Relaxed point defects in HfCu2O3 (Cm)

Each is one defect in a periodic cell, named by the atoms that it adds and removes. Nearby atoms may have rearranged, and its site needn't be the most stable one. Unless it was free, the lattice is the bulk crystal's, which may come from another functional.

O in place of one Hf atom (Cu20Hf9O31, charge -6), loosely relaxed in r2SCAN:
60
Lattice="-7.5083 0 5.9505 0 9.862 0 -6.4907 4.931 -5.85" pbc="T T T"
Hf -6.459 11.33 -5.819
Cu -6.215 5.276 -4.756
O -7.303 13.241 -4.846
O -7.72 6.414 -4.698
O -6.267 10.13 -4.213
Cu -7.809 10.285 -3.089
Cu -4.518 11.804 -2.964
Cu -7.348 13.021 -3.02
Cu -10.04 4.918 -2.891
Cu -4.528 4.855 -2.948
Cu -7.59 6.61 -2.919
Cu -4.267 7.708 -2.932
O -1.487 7.124 -1.331
O -1.946 2.936 -1.239
O -4.98 4.867 -1.152
O -7.289 6.925 -1.15
O -2.341 9.672 -1.211
O -7.901 9.852 -1.227
O -7.306 12.806 -1.182
O -10.316 4.924 -1.064
O -4.363 7.619 -1.13
O -10.135 7.926 -1.149
O -10.081 11.727 -1.064
O -4.589 11.665 -1.136
Hf -2.686 1.493 -0.204
Hf -5.589 3.208 -0.123
Hf -11.292 6.573 -0.119
Hf -8.443 8.254 -0.085
Hf -11.162 13.167 -0.12
Hf -5.634 6.508 -0.036
Hf -8.368 11.43 -0.04
Hf -2.674 7.947 0.105
O -1.969 6.03 0.742
Cu -2.836 4.449 0.945
O -9.266 6.692 1.012
O -6.598 11.637 1.031
O -3.862 2.891 1.06
O -9.302 3.071 1.094
O -6.269 4.835 1.07
O -11.791 4.899 1.138
O -6.714 8.044 1.082
O -3.535 9.724 1.095
O -8.985 9.845 1.133
O -12.012 11.841 1.146
O -11.781 7.898 1.232
O -4.216 7.024 1.26
Cu -5.461 9.554 1.34
Cu -8.706 4.894 1.379
Cu -11.82 9.778 1.516
Cu -6.483 1.571 2.849
Cu -9.148 6.952 2.845
Cu -3.715 2.888 2.888
Cu -9.379 3.021 2.942
Cu -6.613 5.02 2.892
Cu -9.558 9.714 2.909
Cu -3.807 6.784 2.991
Cu -6.643 7.978 2.964
O -6.348 1.506 4.617
O -6.814 5.159 4.657
O -6.351 7.972 4.774

O in place of one Hf atom (Cu20Hf9O31, charge -1, atomic moments summing to 1 μB), loosely relaxed in r2SCAN:
60
Lattice="-7.5083 0 5.9505 0 9.862 0 -6.4907 4.931 -5.85" pbc="T T T"
O -7.428 12.901 -4.767
O -7.716 6.609 -4.718
O -7.279 10.067 -4.702
Cu -6.989 4.894 -4.465
Cu -4.734 4.924 -2.987
Cu -7.451 6.88 -2.948
Cu -4.354 7.942 -2.897
Cu -7.588 10.017 -2.925
Cu -4.696 11.806 -2.895
Cu -7.39 12.777 -2.909
O -5.048 4.905 -1.166
O -1.658 6.842 -1.151
O -2.222 9.755 -1.197
O -2.265 3.219 -1.087
O -10.755 5.023 -1.145
O -7.194 7.012 -1.144
O -10.016 7.849 -1.104
O -4.432 7.815 -1.105
O -7.863 9.928 -1.124
O -4.663 11.64 -1.074
O -10.105 11.888 -1.064
O -7.357 12.826 -1.081
Hf -2.778 1.524 -0.156
Hf -5.603 3.265 -0.106
Hf -5.563 6.538 -0.023
Hf -2.793 8.161 0.012
Hf -8.355 8.275 -0.039
Hf -11.224 13.259 -0.028
Hf -8.454 11.505 0.058
Hf -11.138 6.661 0.152
Cu -2.288 4.126 0.716
O -3.855 3.038 1.091
O -6.324 4.917 1.097
O -9.278 6.687 1.101
O -3.848 6.787 1.14
O -6.582 8.033 1.115
O -3.624 9.784 1.065
O -6.633 11.709 1.133
O -9.475 3.151 1.194
O -11.896 4.988 1.151
O -9.013 9.858 1.162
Cu -5.755 9.888 1.249
O -12.225 11.787 1.199
Cu -8.373 4.841 1.328
O -11.759 8.125 1.282
Cu -11.722 9.962 1.376
Cu -6.43 2.112 2.928
Cu -3.703 2.945 2.925
Cu -6.417 4.946 2.935
Cu -6.482 7.92 2.946
Cu -9.472 9.774 2.938
Cu -3.896 9.892 2.905
Cu -9.245 6.744 2.963
Cu -3.742 6.853 2.96
Cu -9.623 3.298 3.058
O -6.288 2.409 4.728
O -6.568 4.839 4.76
O -6.394 7.822 4.762
O -7.148 3.47 5.162
Hf -7.495 6.473 5.869

O in place of one Hf atom (Cu20Hf9O31, charge -3, atomic moments summing to 1 μB), loosely relaxed in r2SCAN:
60
Lattice="-7.5083 0 5.9505 0 9.862 0 -6.4907 4.931 -5.85" pbc="T T T"
O -7.213 10.156 -4.767
O -7.421 12.901 -4.813
O -7.731 6.56 -4.598
Cu -6.904 4.862 -4.517
Cu -7.548 10.081 -2.98
Cu -7.312 12.751 -2.963
Cu -4.776 4.941 -2.939
Cu -4.639 11.71 -2.943
Cu -10.249 4.957 -2.832
Cu -7.547 6.671 -2.809
Cu -4.329 7.873 -2.824
Cu -10.245 11.768 -2.819
O -2.257 9.741 -1.178
O -7.879 9.834 -1.176
O -5.076 4.91 -1.124
O -1.903 6.835 -1.075
O -10.119 7.862 -1.096
O -4.546 11.726 -1.107
O -7.279 12.767 -1.116
O -1.991 3.164 -1.011
O -10.509 4.916 -1.007
O -7.281 6.85 -1.02
O -4.511 7.827 -1.017
O -10.08 11.868 -1.013
O -12.564 9.941 -0.821
Hf -2.714 1.538 -0.132
Hf -5.575 3.263 -0.032
Hf -11.382 6.596 -0.036
Hf -8.442 8.189 0.001
Hf -8.398 11.434 0.006
Hf -5.597 6.5 0.094
Hf -2.819 8.17 0.104
Hf -11.215 13.2 0.074
Cu -2.164 4.13 0.74
Cu -11.926 9.793 1.05
O -3.768 3.053 1.089
O -6.639 8.029 1.131
O -3.61 9.847 1.144
O -6.609 11.663 1.098
O -11.901 4.937 1.211
O -9.324 6.704 1.154
O -3.884 6.817 1.226
O -9.002 9.826 1.165
O -12.214 11.683 1.168
O -9.379 3.003 1.269
O -6.095 4.829 1.252
Cu -8.905 4.853 1.319
O -11.838 7.983 1.351
Cu -5.631 9.799 1.363
Cu -6.537 1.793 2.937
Cu -3.819 3.027 2.94
Cu -9.409 6.787 3.029
Cu -6.51 8.042 2.991
Cu -9.422 9.77 2.962
Cu -9.42 3.08 3.134
Cu -6.124 4.845 3.186
O -7.64 5.977 3.425
O -6.43 1.73 4.702
O -6.412 8.055 4.853
Hf -7.474 6.4 5.5

O in place of one Hf atom (Cu20Hf9O31, charge -5, atomic moments summing to 1 μB), loosely relaxed in r2SCAN:
60
Lattice="-7.5083 0 5.9505 0 9.862 0 -6.4907 4.931 -5.85" pbc="T T T"
O -7.199 10.148 -4.764
O -7.431 12.916 -4.811
O -7.678 6.602 -4.631
Cu -6.945 4.878 -4.55
Cu -4.785 4.954 -2.963
Cu -7.315 12.767 -2.964
Cu -7.422 10.062 -2.941
Cu -4.649 11.635 -2.93
Cu -10.212 4.95 -2.823
Cu -7.471 6.744 -2.847
Cu -4.405 7.908 -2.82
Cu -10.293 11.706 -2.824
O -2.305 9.767 -1.176
O -1.933 3.089 -1.146
O -5.077 4.923 -1.147
O -1.924 6.835 -1.058
O -10.112 7.869 -1.092
O -7.806 9.837 -1.135
O -4.555 11.717 -1.089
O -7.286 12.787 -1.115
O -10.477 4.893 -1.001
O -7.285 6.865 -1.038
O -4.533 7.869 -1.005
O -10.084 11.828 -1.022
O -12.553 9.915 -0.836
Hf -2.673 1.623 -0.148
Hf -5.575 3.269 -0.049
Hf -11.362 6.583 -0.027
Hf -8.443 8.195 0.007
Hf -8.389 11.441 0.001
Hf -5.598 6.508 0.078
Hf -2.803 8.193 0.106
Hf -11.229 13.177 0.061
Cu -2.275 4.216 1.004
O -3.791 3.057 1.082
O -9.359 6.747 1.144
O -6.644 8.024 1.133
O -6.605 11.677 1.096
O -9.354 3.064 1.181
O -6.092 4.836 1.222
O -11.868 4.917 1.198
O -3.905 6.841 1.217
Cu -11.948 9.772 1.153
O -9.013 9.838 1.156
O -3.594 9.864 1.164
O -12.202 11.692 1.179
O -11.93 7.92 1.344
Cu -5.61 9.765 1.404
Cu -8.759 4.908 1.531
Cu -6.521 1.764 2.932
Cu -3.828 3.075 2.944
Cu -9.587 9.769 2.928
Cu -9.405 3.008 3.026
Cu -9.466 6.873 3.033
Cu -6.558 7.973 2.995
Cu -6.05 4.828 3.155
O -7.671 5.961 3.369
O -6.397 1.652 4.693
O -6.422 8.013 4.85
Hf -7.478 6.314 5.468

Cu in place of one O atom (Cu21Hf10O29, charge +1), loosely relaxed in r2SCAN:
60
Lattice="-7.5083 0 5.9505 0 9.862 0 -6.4907 4.931 -5.85" pbc="T T T"
O -7.467 6.748 -4.822
O -7.1 9.858 -4.77
O -7.469 12.985 -4.832
Cu -6.499 4.941 -4.68
Cu -7.316 6.768 -2.964
Cu -7.559 9.866 -2.993
Cu -7.269 12.963 -2.977
Cu -10.234 7.92 -2.877
Cu -4.592 7.854 -2.942
Cu -4.594 11.862 -2.939
Cu -4.914 4.892 -2.749
Cu -3.147 4.983 -1.259
O -7.892 9.863 -1.184
O -2.204 9.862 -1.174
O -1.803 3.123 -1.093
O -10.657 4.93 -1.11
O -1.829 6.709 -1.074
O -7.281 6.922 -1.133
O -10.113 7.871 -1.059
O -4.468 7.926 -1.119
O -10.115 11.847 -1.053
O -4.464 11.791 -1.116
O -7.277 12.801 -1.143
Hf -5.591 3.248 -0.095
Hf -5.597 6.616 -0.082
Hf -2.777 1.599 -0.034
Hf -11.233 6.531 0.02
Hf -8.421 8.258 -0.042
Hf -2.786 8.274 -0.03
Hf -8.415 11.472 -0.045
Hf -11.237 13.192 0.014
O -6.189 4.929 0.954
O -6.564 1.848 1.089
O -3.819 3.068 1.137
O -6.576 8.016 1.096
O -9.026 9.867 1.146
O -3.475 9.867 1.115
O -9.411 3.088 1.155
O -11.977 4.928 1.187
O -9.41 6.776 1.164
O -3.84 6.828 1.155
O -12.218 8.022 1.168
O -12.217 11.695 1.169
Cu -8.865 4.929 1.341
Cu -3.367 4.95 1.272
Cu -5.941 9.861 1.348
Cu -11.608 9.858 1.454
Cu -6.637 4.933 2.798
Cu -6.436 1.944 2.938
Cu -6.454 7.915 2.946
Cu -9.435 9.87 2.948
Cu -3.876 9.879 2.922
Cu -9.408 3.097 3.01
Cu -9.439 6.775 3.022
Cu -3.79 6.883 2.989
O -6.995 4.935 4.635
O -6.403 2.004 4.763
O -6.418 7.862 4.771
Hf -7.509 3.346 5.833
Hf -7.512 6.514 5.843

Cu in place of one O atom (Cu21Hf10O29, charge +3), loosely relaxed in r2SCAN:
60
Lattice="-7.5083 0 5.9505 0 9.862 0 -6.4907 4.931 -5.85" pbc="T T T"
Hf -6.491 8.227 -5.826
Hf -6.492 11.502 -5.824
O -7.556 6.744 -4.779
O -7.256 9.864 -4.783
O -7.572 12.973 -4.773
Cu -6.496 4.904 -4.496
Cu -3.722 4.893 -3.144
Cu -7.635 9.881 -2.994
Cu -10.152 4.944 -2.892
Cu -7.49 6.773 -2.906
Cu -4.597 7.813 -2.933
Cu -4.602 11.962 -2.929
Cu -7.488 12.923 -2.904
Cu -1.874 4.933 -1.638
O -1.744 3.019 -1.156
O -1.742 6.848 -1.161
O -7.885 9.864 -1.186
O -2.362 9.865 -1.228
O -4.508 2.205 -1.119
O -10.581 4.937 -1.107
O -7.29 6.892 -1.071
O -4.517 7.66 -1.122
O -10.19 7.92 -1.1
O -10.196 11.802 -1.095
O -7.287 12.827 -1.067
Hf -2.828 1.62 -0.07
Hf -11.261 6.548 -0.058
Hf -2.835 8.242 -0.082
Hf -8.505 8.281 -0.094
Hf -8.508 11.445 -0.09
Hf -11.26 13.188 -0.065
Hf -5.742 3.105 0.206
Hf -5.743 6.748 0.201
O -6.213 4.929 1.007
O -9.452 3.078 1.115
O -3.816 3.085 1.122
O -12.048 4.94 1.092
O -9.453 6.791 1.117
O -3.823 6.787 1.124
O -9.17 9.863 1.103
O -3.538 9.861 1.09
Cu -3.251 4.939 1.205
O -12.212 8.031 1.187
O -6.711 8.189 1.16
O -6.713 11.528 1.163
O -12.216 11.717 1.194
Cu -5.521 9.868 1.27
Cu -11.617 9.877 1.377
Cu -8.98 4.936 1.524
Cu -3.723 3.022 2.942
Cu -6.698 4.942 2.864
Cu -3.751 6.838 2.948
Cu -9.519 9.872 2.912
Cu -6.615 1.811 2.996
Cu -9.469 2.864 2.954
Cu -9.477 7.002 2.954
Cu -6.599 8.039 2.992
O -7.153 4.937 4.692
O -6.479 1.994 4.794
O -6.48 7.874 4.794

Cu in place of one O atom (Cu21Hf10O29, charge -1), loosely relaxed in r2SCAN:
60
Lattice="-7.5083 0 5.9505 0 9.862 0 -6.4907 4.931 -5.85" pbc="T T T"
O -7.451 6.798 -4.968
O -7.061 9.826 -4.774
O -7.604 12.716 -4.76
Cu -6.192 5.362 -4.38
Cu -4.598 7.815 -2.953
Cu -7.611 9.839 -3.02
Cu -4.557 11.893 -2.976
Cu -6.983 13.424 -3.016
Cu -10.116 4.96 -2.944
Cu -7.332 5.838 -2.44
Cu -5.069 4.928 -2.323
Cu -3.049 4.86 -1.27
O -1.79 3.145 -1.17
O -10.503 4.946 -1.16
O -2.159 9.8 -1.162
O -7.917 9.858 -1.198
O -4.412 11.776 -1.164
O -7.237 12.662 -1.203
O -1.772 6.738 -1.139
O -4.47 7.872 -1.128
O -10.085 7.954 -1.089
O -10.111 11.822 -1.08
O -7.368 6.976 -0.985
Hf -5.57 3.243 -0.184
Hf -2.706 1.573 -0.057
Hf -11.196 6.555 -0.072
Hf -5.627 6.609 -0.063
Hf -8.389 11.503 -0.077
Hf -2.751 8.205 -0.009
Hf -8.434 8.311 0.02
Hf -11.213 13.218 -0.043
O -6.216 4.89 0.956
O -11.852 4.966 1.012
O -3.822 2.999 1.11
O -9.377 3.138 1.093
O -9.438 6.808 1.15
O -12.182 8.024 1.149
O -6.547 8.093 1.125
O -3.487 9.854 1.07
O -12.162 11.711 1.141
O -6.546 11.71 1.059
Cu -3.396 4.907 1.217
O -3.886 6.805 1.153
O -9.02 9.936 1.18
Cu -8.782 4.98 1.309
Cu -5.749 9.905 1.343
Cu -11.599 9.858 1.451
Cu -6.642 4.926 2.8
Cu -6.459 1.983 2.889
Cu -3.715 3.005 2.942
Cu -9.361 3.131 2.945
Cu -9.429 6.764 2.993
Cu -3.812 6.798 2.976
Cu -6.468 7.992 2.964
Cu -9.41 9.865 2.97
O -6.987 4.956 4.629
O -6.369 2.023 4.702
O -6.436 7.916 4.786
Hf -7.495 3.329 5.818
Hf -7.51 6.537 5.878

Cu in place of one O atom (Cu21Hf10O29, charge -3), loosely relaxed in r2SCAN:
60
Lattice="-7.5083 0 5.9505 0 9.862 0 -6.4907 4.931 -5.85" pbc="T T T"
O -7.356 9.857 -4.861
O -7.547 12.9 -4.863
O -7.499 6.781 -4.847
Cu -6.808 4.843 -4.541
Cu -4.585 4.98 -3.546
Cu -4.591 7.724 -2.953
Cu -7.719 9.858 -3.04
Cu -4.606 12.042 -2.916
Cu -10.001 4.947 -2.839
Cu -10.226 7.996 -2.832
Cu -6.622 6.231 -2.653
Cu -6.474 3.936 -2.37
Cu -4.187 4.883 -1.37
O -1.648 2.843 -1.304
O -1.651 7 -1.317
O -2.376 9.85 -1.239
O -7.906 9.867 -1.205
O -4.506 7.791 -1.125
O -10.092 11.796 -1.075
O -4.493 11.932 -1.082
O -10.278 4.941 -1.016
O -7.254 7.006 -1.039
O -10.12 7.977 -1.04
O -7.209 12.771 -0.973
Hf -2.738 1.618 -0.081
Hf -2.763 8.21 -0.09
Hf -11.142 6.549 0.021
Hf -8.41 8.27 0.014
Hf -8.393 11.47 -0.009
Hf -11.138 13.18 0.023
Hf -5.619 6.584 0.091
Hf -5.576 3.235 0.216
O -12.308 4.932 0.492
Cu -3.131 4.944 0.78
O -6.466 4.932 1.081
O -3.428 9.851 1.135
O -3.807 2.871 1.235
O -9.392 3.019 1.152
O -9.39 6.832 1.151
O -3.875 6.961 1.191
O -12.229 8.038 1.178
O -6.59 8.127 1.161
O -9.028 9.877 1.171
O -6.579 11.514 1.171
O -12.24 11.727 1.204
Cu -8.731 4.921 1.275
Cu -5.427 9.81 1.376
Cu -11.817 9.886 1.529
Cu -6.726 4.957 2.908
Cu -9.588 9.854 2.906
Cu -6.392 1.833 2.969
Cu -3.77 6.817 2.984
Cu -6.38 7.975 2.964
Cu -10.033 3.733 3.1
Cu -10.027 6.107 3.109
O -6.293 2.126 4.738
O -7.024 4.93 4.709
O -6.286 7.729 4.743
Hf -7.567 3.277 5.805
Hf -7.57 6.585 5.805

Cu in place of one O atom (Cu21Hf10O29, charge +2, atomic moments summing to 0.7 μB), loosely relaxed in r2SCAN:
60
Lattice="-7.5083 0 5.9505 0 9.862 0 -6.4907 4.931 -5.85" pbc="T T T"
O -7.487 6.741 -4.817
O -7.138 9.864 -4.769
O -7.49 12.996 -4.819
Cu -6.461 4.945 -4.594
Cu -7.33 6.785 -2.958
Cu -7.554 9.87 -2.988
Cu -7.325 12.955 -2.961
Cu -4.592 7.831 -2.94
Cu -10.229 7.935 -2.886
Cu -4.609 11.929 -2.939
Cu -4.627 4.893 -2.823
Cu -2.709 4.932 -1.338
O -7.88 9.863 -1.185
O -2.252 9.863 -1.194
O -1.799 3.11 -1.109
O -10.657 4.936 -1.131
O -1.799 6.753 -1.11
O -7.274 6.919 -1.124
O -4.47 7.831 -1.121
O -10.141 7.896 -1.072
O -10.146 11.825 -1.071
O -4.47 11.882 -1.121
O -7.282 12.811 -1.125
Hf -8.451 8.262 -0.07
Hf -8.455 11.463 -0.07
Hf -2.79 1.594 -0.035
Hf -5.647 3.193 0.012
Hf -11.238 6.538 -0.005
Hf -5.65 6.67 0.024
Hf -2.793 8.269 -0.04
Hf -11.237 13.195 -0.014
O -6.193 4.93 0.968
O -9.42 3.08 1.142
O -3.815 3.068 1.135
O -9.411 6.77 1.138
O -3.817 6.796 1.139
O -6.617 8.044 1.128
O -9.053 9.862 1.131
O -3.507 9.863 1.093
O -6.614 11.683 1.121
O -11.963 4.935 1.159
Cu -3.347 4.929 1.173
O -12.215 8.031 1.175
O -12.215 11.709 1.178
Cu -8.886 4.92 1.356
Cu -11.614 9.871 1.442
Cu -5.962 9.863 1.395
Cu -6.647 4.944 2.824
Cu -9.458 9.875 2.932
Cu -3.876 9.88 2.905
Cu -6.516 1.926 2.968
Cu -9.41 3.019 2.993
Cu -9.415 6.831 2.988
Cu -3.787 6.841 2.971
Cu -6.504 7.93 2.973
O -7.017 4.938 4.66
O -6.431 1.993 4.782
O -6.437 7.876 4.788
Hf -7.5 3.342 5.869
Hf -7.503 6.53 5.88

Cu in place of one O atom (Cu21Hf10O29, charge -2, atomic moments summing to 0.8 μB), loosely relaxed in r2SCAN:
60
Lattice="-7.5083 0 5.9505 0 9.862 0 -6.4907 4.931 -5.85" pbc="T T T"
O -7.49 6.789 -4.831
O -7.25 9.848 -4.84
O -7.578 12.864 -4.822
Cu -6.701 4.671 -4.465
Cu -4.613 5.107 -3.375
Cu -4.617 7.771 -2.977
Cu -7.625 9.835 -3.031
Cu -10.035 4.931 -2.865
Cu -6.959 6.475 -2.938
Cu -4.639 12.062 -2.874
Cu -10.165 7.993 -2.846
Cu -6.442 4.28 -2.098
O -1.652 2.855 -1.275
Cu -3.989 4.7 -1.272
O -1.647 6.992 -1.274
O -4.507 7.839 -1.155
O -2.322 9.84 -1.24
O -7.891 9.871 -1.207
O -10.365 4.943 -1.059
O -7.326 7.036 -1.134
O -10.102 11.829 -1.141
O -4.501 2.079 -1.03
O -10.123 7.987 -1.05
O -7.226 12.842 -0.934
Hf -2.705 1.605 -0.102
Hf -5.674 6.544 -0.131
Hf -2.756 8.202 -0.092
Hf -8.421 11.483 -0.067
Hf -11.147 6.558 -0.002
Hf -8.425 8.273 0.031
Hf -11.165 13.187 -0.001
Hf -5.637 3.164 0.301
O -12.248 4.944 0.659
O -9.41 3.038 1.125
O -6.366 4.948 1.072
Cu -3.263 4.922 1.068
O -9.397 6.812 1.135
O -3.863 6.79 1.078
O -6.573 8.009 1.103
O -9.05 9.903 1.143
O -3.443 9.853 1.115
O -3.712 3.004 1.199
O -12.209 8.051 1.151
O -6.585 11.427 1.152
O -12.233 11.76 1.229
Cu -8.793 4.936 1.281
Cu -5.428 9.691 1.339
Cu -11.778 9.907 1.505
Cu -6.709 4.977 2.886
Cu -3.794 6.813 2.905
Cu -6.381 7.886 2.928
Cu -9.558 9.878 2.896
Cu -6.394 1.78 2.951
Cu -10.005 3.67 3.053
Cu -9.991 6.058 3.216
O -6.307 2.084 4.72
O -7.027 4.938 4.687
O -6.315 7.767 4.735
Hf -7.543 3.291 5.791
Hf -7.556 6.582 5.837

Cu in place of one O atom (Cu21Hf10O29, charge -4, atomic moments summing to 0.8 μB), loosely relaxed in r2SCAN:
60
Lattice="-7.5083 0 5.9505 0 9.862 0 -6.4907 4.931 -5.85" pbc="T T T"
O -7.408 9.859 -4.886
O -7.487 6.793 -4.821
O -7.533 12.884 -4.833
Cu -6.785 4.847 -4.592
Cu -4.563 4.98 -3.595
Cu -7.733 9.871 -3.056
Cu -4.567 7.63 -2.939
Cu -4.587 12.176 -2.915
Cu -10.003 4.93 -2.782
Cu -10.26 7.917 -2.813
Cu -10.268 11.785 -2.845
Cu -6.576 6.231 -2.662
Cu -6.452 3.9 -2.412
Cu -4.266 4.903 -1.428
O -1.658 2.827 -1.298
O -1.647 7.031 -1.325
O -7.927 9.872 -1.227
O -2.317 9.853 -1.216
O -7.259 7.011 -1.056
O -4.526 7.943 -1.072
O -10.285 4.937 -0.96
O -10.149 7.953 -1.014
O -10.112 11.802 -1.047
O -4.504 11.802 -1.041
O -7.228 12.774 -0.988
Hf -2.735 1.615 -0.059
Hf -2.752 8.214 -0.073
Hf -8.411 8.263 -0.003
Hf -8.388 11.477 -0.009
Hf -11.164 6.539 0.102
Hf -5.6 6.619 0.058
Hf -11.161 13.175 0.082
Hf -5.562 3.22 0.164
O -12.377 4.917 0.442
Cu -3.023 4.952 0.602
O -9.356 3.022 1.148
O -6.376 4.938 1.078
O -9.334 6.821 1.137
O -3.823 2.871 1.245
O -3.879 6.971 1.206
O -12.254 8.083 1.153
O -6.59 8.143 1.151
O -3.394 9.849 1.18
O -9.023 9.873 1.171
O -6.571 11.518 1.164
O -12.261 11.682 1.175
Cu -8.809 4.918 1.311
Cu -5.383 9.817 1.378
Cu -11.807 9.882 1.559
Cu -6.731 4.941 2.887
Cu -9.565 9.848 2.916
Cu -6.374 1.8 2.971
Cu -6.379 7.989 2.955
Cu -10.078 6.154 3.135
Cu -10.073 3.729 3.151
O -6.296 2.103 4.743
O -7.069 4.926 4.685
O -6.285 7.728 4.733
Hf -7.566 3.263 5.8
Hf -7.571 6.594 5.797

Cu in place of one Hf atom (Cu21Hf9O30, charge -3), loosely relaxed in r2SCAN:
60
Lattice="-7.5083 0 5.9505 0 9.862 0 -6.4907 4.931 -5.85" pbc="T T T"
O -7.473 12.971 -4.774
O -7.536 6.712 -4.705
O -7.297 10.034 -4.711
Cu -6.925 4.935 -4.508
Cu -4.718 4.955 -3.028
Cu -7.395 6.868 -2.909
Cu -10.192 7.932 -2.913
Cu -4.419 7.933 -2.891
Cu -7.426 9.965 -2.892
Cu -10.178 11.653 -2.922
Cu -4.612 11.775 -2.947
Cu -7.405 12.803 -2.939
O -1.871 3.062 -1.226
O -5.017 4.925 -1.209
O -1.707 6.946 -1.153
O -2.234 9.877 -1.175
O -10.523 4.93 -1.101
O -7.239 6.933 -1.092
O -10.051 7.882 -1.09
O -4.472 7.909 -1.077
O -7.747 9.835 -1.092
O -10.09 11.786 -1.097
O -4.508 11.79 -1.121
O -7.316 12.797 -1.115
Hf -2.671 1.712 -0.088
Hf -5.587 3.283 -0.103
Hf -11.208 13.196 -0.069
Hf -5.552 6.528 -0.039
Hf -11.311 6.608 -0.045
Hf -8.386 8.215 0.015
Hf -2.779 8.283 -0.017
Hf -8.394 11.434 -0.016
O -6.251 4.904 1.04
O -9.404 3.054 1.105
O -3.849 3.097 1.093
O -11.844 4.921 1.119
O -9.294 6.715 1.131
O -3.778 6.735 1.088
O -6.555 8.023 1.118
O -3.545 9.868 1.106
O -12.204 11.711 1.145
O -6.6 11.688 1.087
O -8.998 9.843 1.159
Cu -2.755 4.753 1.276
O -11.856 8.017 1.269
Cu -11.826 9.864 1.293
Cu -5.674 9.86 1.334
Cu -8.809 4.882 1.399
Cu -6.593 4.973 2.828
Cu -3.736 0.061 2.941
Cu -6.531 1.851 2.933
Cu -9.377 3.009 2.942
Cu -9.293 6.871 2.974
Cu -6.511 7.987 2.96
Cu -9.44 9.869 2.954
O -6.807 5.096 4.601
O -6.407 1.886 4.725
O -6.426 7.971 4.79
Cu -7.532 3.459 5.588
Hf -7.513 6.453 5.805

Cu in place of one Hf atom (Cu21Hf9O30, charge -2, atomic moments summing to 1 μB), loosely relaxed in r2SCAN:
60
Lattice="-7.5083 0 5.9505 0 9.862 0 -6.4907 4.931 -5.85" pbc="T T T"
O -7.444 6.81 -4.799
O -7.248 9.874 -4.792
O -7.441 12.973 -4.78
Cu -6.878 4.98 -4.61
Cu -4.737 4.924 -3.007
Cu -7.313 6.928 -2.968
Cu -7.416 9.824 -2.951
Cu -4.45 7.939 -2.878
Cu -10.166 11.689 -2.927
Cu -4.622 11.792 -2.941
Cu -7.328 12.856 -2.945
O -1.885 3.046 -1.237
O -5.037 4.913 -1.182
O -1.676 6.943 -1.153
O -2.237 9.867 -1.195
O -10.618 4.95 -1.128
O -7.227 6.93 -1.132
O -10.063 7.87 -1.104
O -4.466 7.894 -1.063
O -7.766 9.847 -1.145
O -10.081 11.815 -1.104
O -4.525 11.788 -1.108
O -7.282 12.788 -1.118
Hf -2.711 1.702 -0.118
Hf -5.584 3.288 -0.05
Hf -11.198 13.203 -0.054
Hf -5.563 6.521 -0.028
Hf -11.304 6.621 -0.02
Hf -8.38 8.221 -0.033
Hf -2.771 8.282 -0.026
Hf -8.388 11.441 -0.034
O -6.623 1.848 1.141
O -9.39 3.089 1.087
O -3.813 3.103 1.088
O -11.882 4.927 1.127
O -6.248 4.913 1.113
O -9.32 6.744 1.12
O -3.758 6.715 1.086
O -6.567 8.024 1.106
O -8.998 9.843 1.13
O -3.53 9.869 1.099
Cu -2.763 4.861 1.192
O -12.197 11.717 1.154
Cu -8.768 4.925 1.342
O -11.883 8.037 1.277
Cu -5.767 9.888 1.347
Cu -11.712 9.886 1.368
Cu -3.806 0.057 2.918
Cu -3.69 3.014 2.925
Cu -9.362 3.053 2.93
Cu -6.643 4.848 2.919
Cu -6.507 7.941 2.943
Cu -9.446 9.866 2.928
Cu -6.593 1.948 3.001
Cu -9.28 6.871 2.97
O -6.899 4.905 4.722
O -6.468 2.01 4.814
O -6.389 7.864 4.762
Cu -7.554 3.366 5.816
Hf -7.494 6.448 5.808

Hf in place of one O atom (Cu20Hf11O29, charge +2), loosely relaxed in r2SCAN:
60
Lattice="-7.5083 0 5.9505 0 9.862 0 -6.4907 4.931 -5.85" pbc="T T T"
O -7.436 6.792 -4.782
O -7.205 9.866 -4.769
O -7.405 12.976 -4.79
Cu -5.921 4.85 -4.493
Cu -4.065 4.948 -3.071
Cu -7.307 6.747 -2.979
Cu -4.492 7.943 -2.964
Cu -7.565 9.885 -2.976
Cu -4.491 11.748 -2.96
Cu -7.306 12.968 -2.978
Cu -10.243 7.839 -2.872
Cu -10.248 11.874 -2.863
O -4.848 4.934 -1.213
O -7.241 6.844 -1.174
O -7.826 9.862 -1.173
O -7.243 12.88 -1.172
O -1.692 2.943 -1.126
O -1.679 6.926 -1.12
O -10.108 7.722 -1.055
O -4.367 7.93 -1.134
O -1.628 9.868 -1.092
O -4.371 11.798 -1.132
O -11.247 4.93 -1.016
O -10.111 11.985 -1.046
Hf -5.522 3.337 -0.141
Hf -5.526 6.531 -0.139
Hf -8.319 8.202 -0.119
Hf -8.316 11.522 -0.117
Hf -0.056 3.373 -0.046
Hf -2.754 1.627 0.062
Hf -2.753 8.239 0.058
Hf -11.179 6.621 0.223
Hf -11.175 13.101 0.227
O -6.619 1.903 1.055
O -3.764 3.08 1.142
O -6.158 4.935 1.081
O -3.758 6.798 1.146
O -6.624 7.957 1.052
O -12.208 8.124 1.141
O -9.118 9.866 1.053
O -3.375 9.861 1.148
O -12.193 11.588 1.145
O -9.333 3.07 1.177
O -9.341 6.811 1.181
Cu -11.099 9.843 1.281
Cu -9.048 4.94 1.421
Cu -3.268 4.941 1.4
Cu -6.61 9.86 1.978
Cu -6.443 2.22 2.905
Cu -6.578 4.939 2.878
Cu -6.406 7.635 2.903
Cu -9.223 9.877 2.936
Cu -4.205 9.866 2.905
Cu -9.399 3.016 3.026
Cu -9.406 6.869 3.031
Hf -7.038 9.854 4.59
O -6.956 4.932 4.693
O -6.456 1.938 4.803
O -6.438 7.911 4.803
Hf -7.55 6.486 5.907
